Relaxed surfaces of MoAlGa (Cmcm)

Miller indices refer to the conventional cell with roughly a = 3.6 Å, b = 13.7 Å, c = 3.6 Å. A slab's termination, or an adsorbate's site, needn't be the most stable one. Unless it was free, the lattice is the bulk crystal's, which may come from another functional.

A (010) slab with H added as an adsorbate (Al8Ga8HMo8), relaxed in r2SCAN with the first 16 atoms held:
25
Lattice="3.6216 3.6864 0 -3.6216 3.6864 0 0 0 26.2602" pbc="T T F"
Al 0 0.922 6.051
Al 0 4.608 6.051
Mo -1.811 2.765 6.496
Mo 1.811 2.765 6.496
Ga 0 2.765 8.492
Ga -1.811 4.608 8.496
Ga 1.811 4.608 8.496
Ga 0 6.451 8.492
Mo 0 0.922 10.578
Mo 0 4.608 10.578
Al -1.811 2.765 10.978
Al 1.811 2.765 10.978
Al -1.811 4.608 12.782
Al 1.811 4.608 12.782
Mo 0 2.765 13.183
Mo 0 6.451 13.183
Ga 0.005 0.921 15.285
Ga -1.811 2.769 15.29
Ga 1.811 2.761 15.29
Ga -0.005 4.607 15.285
Mo -1.811 4.609 17.246
Mo 1.811 4.607 17.31
Al -0.001 2.765 17.797
Al 0.001 6.451 17.797
H 1.811 4.608 19.052

A (010) slab with H added as an adsorbate (Al8Ga8HMo8), relaxed in r2SCAN with the first 16 atoms held:
25
Lattice="3.6216 3.6864 0 -3.6216 3.6864 0 0 0 26.2602" pbc="T T F"
Al 0 0.922 6.051
Al 0 4.608 6.051
Mo -1.811 2.765 6.496
Mo 1.811 2.765 6.496
Ga 0 2.765 8.492
Ga -1.811 4.608 8.496
Ga 1.811 4.608 8.496
Ga 0 6.451 8.492
Mo 0 0.922 10.578
Mo 0 4.608 10.578
Al -1.811 2.765 10.978
Al 1.811 2.765 10.978
Al -1.811 4.608 12.782
Al 1.811 4.608 12.782
Mo 0 2.765 13.183
Mo 0 6.451 13.183
Ga 0 0.922 15.24
Ga -1.811 2.765 15.248
Ga 1.811 2.765 15.248
Ga 0 4.608 15.247
Mo -1.877 4.608 17.27
Mo 1.877 4.608 17.27
Al 0 2.88 17.747
Al 0 6.336 17.747
H 0 0.922 18.26
